Relaxed crystal structures

LiSc3Rh4 (R-3m), relaxed in r2SCAN:
{"group": "R-3m", "cell": {"a": 4.454, "c": 21.742}, "sites": [["Li", "3a", 0, 0, 0], ["Sc", "3b", 0, 0, 0.5], ["Sc", "6c", 0, 0, 0.2558], ["Rh", "6c", 0, 0, 0.1251], ["Rh", "6c", 0, 0, 0.3762]]}

LiSc3Rh4 (Im-3m), relaxed in r2SCAN:
{"group": "Im-3m", "cell": {"a": 6.29}, "sites": [["Li", "2a", 0, 0, 0], ["Sc", "6b", 0, 0.5, 0.5], ["Rh", "8c", 0.25, 0.25, 0.25]]}

Sc4TiNi5 (P4/mmm), relaxed in r2SCAN:
{"group": "P4/mmm", "cell": {"a": 3.108, "c": 15.692}, "sites": [["Sc", "2g", 0, 0, 0.1965], ["Sc", "2g", 0, 0, 0.3986], ["Ti", "1a", 0, 0, 0], ["Ni", "1d", 0.5, 0.5, 0.5], ["Ni", "2h", 0.5, 0.5, 0.0843], ["Ni", "2h", 0.5, 0.5, 0.2967]]}

TmScIn (P63/mmc), relaxed in r2SCAN:
{"group": "P6_3/mmc", "cell": {"a": 5.124, "c": 6.552}, "sites": [["Tm", "2a", 0, 0, 0], ["Sc", "2c", "1/3", "2/3", 0.25], ["In", "2d", "1/3", "2/3", 0.75]]}

Sc4OsPt3 (P4/mmm), relaxed in r2SCAN:
{"group": "P4/mmm", "cell": {"a": 3.274, "c": 12.934}, "sites": [["Sc", "2g", 0, 0, 0.1185], ["Sc", "2g", 0, 0, 0.3732], ["Os", "1c", 0.5, 0.5, 0], ["Pt", "1d", 0.5, 0.5, 0.5], ["Pt", "2h", 0.5, 0.5, 0.2496]]}

Sc4OsPt3 (Im-3m), relaxed in r2SCAN:
{"group": "Im-3m", "cell": {"a": 6.516}, "sites": [["Os", "2a", 0, 0, 0], ["Pt", "6b", 0, 0.5, 0.5], ["Sc", "8c", 0.25, 0.25, 0.25]]}
